Relaxed crystal structures

SmMg2Ga4 (Immm), relaxed in r2SCAN:
{"group": "Immm", "cell": {"a": 4.143, "b": 4.178, "c": 16.803}, "sites": [["Sm", "2a", 0, 0, 0], ["Mg", "4j", 0.5, 0, 0.1863], ["Ga", "4i", 0, 0, 0.4274], ["Ga", "4j", 0.5, 0, 0.3473]]}

PrMgGa3 (Cmcm), relaxed in r2SCAN:
{"group": "Cmcm", "cell": {"a": 4.292, "b": 24.176, "c": 4.215}, "sites": [["Pr", "4c", 0, 0.0775, 0.25], ["Mg", "4c", 0, 0.7947, 0.25], ["Ga", "4c", 0, 0.3725, 0.25], ["Ga", "4c", 0, 0.4747, 0.25], ["Ga", "4c", 0, 0.6829, 0.25]]}

Mg2Ga5 (I4/mmm), relaxed in r2SCAN:
{"group": "I4/mmm", "cell": {"a": 8.563, "c": 7.054}, "sites": [["Mg", "8h", 0.201, 0.201, 0], ["Ga", "4e", 0, 0, 0.2055], ["Ga", "16n", 0, 0.2979, 0.3179]]}

MgPt3Ga3 (R3m), relaxed in r2SCAN:
{"group": "R3m", "cell": {"a": 4.352, "c": 20.568}, "sites": [["Mg", "3a", 0, 0, 0.125], ["Pt", "3a", 0, 0, 0.2591], ["Ga", "3a", 0, 0, 0.3808], ["Pt", "3a", 0, 0, 0.5096], ["Ga", "3a", 0, 0, 0.6364], ["Pt", "3a", 0, 0, 0.7563], ["Ga", "3a", 0, 0, 0.8846]]}
